Relaxed surfaces of Sr3O4K2 (R-3m)

Miller indices refer to the conventional cell with roughly a = 3.7 Å, c = 41.0 Å. A slab's termination, or an adsorbate's site, needn't be the most stable one. Unless it was free, the lattice is the bulk crystal's, which may come from another functional.

A (0001) slab (2 K, 4 O and 3 Sr atoms), relaxed in r2SCAN+rVV10 with the first 3 atoms held:
9
Lattice="3.7201 0 0 -1.86 3.2217 0 0 0 26.8607" pbc="T T F"
O 0 0 11.971
Sr 0 2.148 13.43
O 1.86 1.074 14.889
K 0 0 7.737
O 0 2.148 9.071
Sr 1.86 1.074 10.501
Sr 0 0 16.36
O 0 2.148 17.789
K 1.86 1.074 19.124

A (0001) slab (4 K, 8 O and 6 Sr atoms), relaxed in r2SCAN+rVV10 with the first 10 atoms held:
18
Lattice="3.7201 0 0 -1.86 3.2217 0 0 0 40.7703" pbc="T T F"
Sr 0 2.148 13.43
O 1.86 1.074 14.889
Sr 0 0 16.349
O 0 2.148 17.798
K 1.86 1.074 19.081
K 0 2.148 21.69
O 1.86 1.074 22.972
Sr 0 0 24.421
O 0 2.148 25.881
Sr 1.86 1.074 27.34
K 0 0 7.746
O 0 2.148 9.082
Sr 1.86 1.074 10.509
O 0 0 11.98
O 0 0 28.79
Sr 0 2.148 30.262
O 1.86 1.074 31.689
K 0 0 33.024
